Relaxed crystal structures

ErRh3Ir3Ge4 (P-6m2), relaxed in r2SCAN:
{"group": "P-6m2", "cell": {"a": 7.172, "c": 3.819}, "sites": [["Er", "1a", 0, 0, 0], ["Rh", "3j", 0.5341, 0.4659, 0], ["Ir", "3k", 0.1986, 0.8014, 0.5], ["Ge", "1c", "1/3", "2/3", 0], ["Ge", "3k", 0.8055, 0.1945, 0.5]]}

TiRhGe (P-62m), relaxed in r2SCAN:
{"group": "P-62m", "cell": {"a": 6.425, "c": 3.798}, "sites": [["Ti", "3g", 0.5729, 0, 0.5], ["Rh", "3f", 0.2513, 0, 0], ["Ge", "2c", "1/3", "2/3", 0], ["Ge", "1b", 0, 0, 0.5]]}

La4RhGe2 (I-42d), relaxed in r2SCAN:
{"group": "I-42d", "cell": {"a": 9.115, "c": 9.601}, "sites": [["La", "16e", 0.0627, 0.3001, 0.9368], ["Rh", "4a", 0, 0, 0], ["Ge", "8d", 0.3856, 0.25, 0.125]]}

Ca3Rh4Ge4 (I-43m), relaxed in r2SCAN:
{"group": "I-43m", "cell": {"a": 7.563}, "sites": [["Ca", "6b", 0, 0.5, 0.5], ["Rh", "8c", 0.1354, 0.1354, 0.1354], ["Ge", "8c", 0.8147, 0.8147, 0.8147]]}

TiRuRhGe (F-43m), relaxed in r2SCAN:
{"group": "F-43m", "cell": {"a": 6.082}, "sites": [["Ge", "4a", 0, 0, 0], ["Ti", "4b", 0.5, 0.5, 0.5], ["Ru", "4c", 0.25, 0.25, 0.25], ["Rh", "4d", 0.75, 0.75, 0.75]]}

Rh6Ge2B (P-62m), relaxed in r2SCAN:
{"group": "P-62m", "cell": {"a": 6.936, "c": 2.811}, "sites": [["Rh", "3f", 0.2348, 0, 0], ["Rh", "3g", 0.5999, 0, 0.5], ["B", "1b", 0, 0, 0.5], ["Ge", "2c", "1/3", "2/3", 0]]}

Ca2Rh2Ge (Fdd2), relaxed in r2SCAN:
{"group": "Fdd2", "cell": {"a": 10.182, "b": 14.568, "c": 5.623}, "sites": [["Ca", "16b", 0.3293, 0.0489, 0.88], ["Rh", "16b", 0.0901, 0.1292, 0.127], ["Ge", "8a", 0, 0, 0.91]]}

NaRh6Ge4 (P-6m2), relaxed in r2SCAN:
{"group": "P-6m2", "cell": {"a": 7.176, "c": 3.765}, "sites": [["Na", "1a", 0, 0, 0], ["Rh", "3j", 0.534, 0.466, 0], ["Rh", "3k", 0.1992, 0.8008, 0.5], ["Ge", "1c", "1/3", "2/3", 0], ["Ge", "3k", 0.8043, 0.1957, 0.5]]}

TiRhGe (F-43m), relaxed in r2SCAN:
{"group": "F-43m", "cell": {"a": 5.889}, "sites": [["Ge", "4a", 0, 0, 0], ["Ti", "4b", 0.5, 0.5, 0.5], ["Rh", "4c", 0.25, 0.25, 0.25]]}

Ti3RhPt2Ge3 (Imm2), relaxed in r2SCAN:
{"group": "Imm2", "cell": {"a": 4.191, "b": 12.577, "c": 5.93}, "sites": [["Rh", "2a", 0, 0, 0], ["Pt", "4d", 0, 0.3335, -0.0019], ["Ti", "4d", 0, 0.1645, 0.2455], ["Ti", "2b", 0, 0.5, 0.2546], ["Ge", "4d", 0, 0.1644, 0.7513], ["Ge", "2b", 0, 0.5, 0.7436]]}

Ru3RhGe4 (R3), relaxed in r2SCAN:
{"group": "R3", "cell": {"a": 6.868, "c": 8.465}, "sites": [["Rh", "3a", 0, 0, 0.13], ["Ru", "9b", 0.0807, 0.6649, 0.2946], ["Ge", "3a", 0, 0, 0.8382], ["Ge", "9b", 0.2748, 0.0502, 0.3939]]}

SrRh2GeAs (I4mm), relaxed in PBEsol:
{"group": "I4mm", "cell": {"a": 4.131, "c": 10.877}, "sites": [["Sr", "2a", 0, 0, 0], ["Rh", "4b", 0, 0.5, 0.2477], ["Ge", "2a", 0, 0, 0.3674], ["As", "2a", 0, 0, 0.626]]}

NaRh6Ge4 (P-6m2), relaxed in PBEsol:
{"group": "P-6m2", "cell": {"a": 7.16, "c": 3.73}, "sites": [["Na", "1a", 0, 0, 0], ["Rh", "3j", 0.5342, 0.4658, 0], ["Rh", "3k", 0.1992, 0.8008, 0.5], ["Ge", "1c", "1/3", "2/3", 0], ["Ge", "3k", 0.8047, 0.1953, 0.5]]}

ThRhGe (I41md), relaxed in r2SCAN:
{"group": "I4_1md", "cell": {"a": 4.07, "c": 15.586}, "sites": [["Th", "4a", 0, 0, 0], ["Rh", "4a", 0, 0, 0.5696], ["Ge", "4a", 0, 0, 0.4108]]}

ThRhGe (P-62m), relaxed in r2SCAN:
{"group": "P-62m", "cell": {"a": 7.292, "c": 3.979}, "sites": [["Th", "3g", 0.5871, 0, 0.5], ["Ge", "3f", 0.2457, 0, 0], ["Rh", "2c", "1/3", "2/3", 0], ["Rh", "1b", 0, 0, 0.5]]}

ThRhGe (I41md), relaxed in PBEsol:
{"group": "I4_1md", "cell": {"a": 4.023, "c": 15.519}, "sites": [["Th", "4a", 0, 0, 0], ["Rh", "4a", 0, 0, 0.5685], ["Ge", "4a", 0, 0, 0.4102]]}

ThRhGe (Pnma), relaxed in PBEsol:
{"group": "Pnma", "cell": {"a": 7.273, "b": 4.304, "c": 7.548}, "sites": [["Th", "4c", -0.0032, 0.25, 0.6884], ["Rh", "4c", 0.1442, 0.25, 0.0712], ["Ge", "4c", 0.289, 0.25, 0.398]]}

Th2RuRhGe2 (Imm2), relaxed in r2SCAN:
{"group": "Imm2", "cell": {"a": 3.993, "b": 4.077, "c": 15.86}, "sites": [["Th", "2a", 0, 0, 0], ["Th", "2b", 0, 0.5, 0.2561], ["Rh", "2a", 0, 0, 0.5658], ["Ru", "2b", 0, 0.5, 0.8141], ["Ge", "2a", 0, 0, 0.4099], ["Ge", "2b", 0, 0.5, 0.6584]]}

ThRhGe (Pnma), relaxed in r2SCAN:
{"group": "Pnma", "cell": {"a": 7.332, "b": 4.345, "c": 7.669}, "sites": [["Th", "4c", -0.0019, 0.25, 0.6937], ["Rh", "4c", 0.1439, 0.25, 0.0714], ["Ge", "4c", 0.2868, 0.25, 0.4008]]}

ThRhGe (P-6m2), relaxed in r2SCAN:
{"group": "P-6m2", "cell": {"a": 4.399, "c": 3.77}, "sites": [["Th", "1a", 0, 0, 0], ["Rh", "1d", "1/3", "2/3", 0.5], ["Ge", "1f", "2/3", "1/3", 0.5]]}
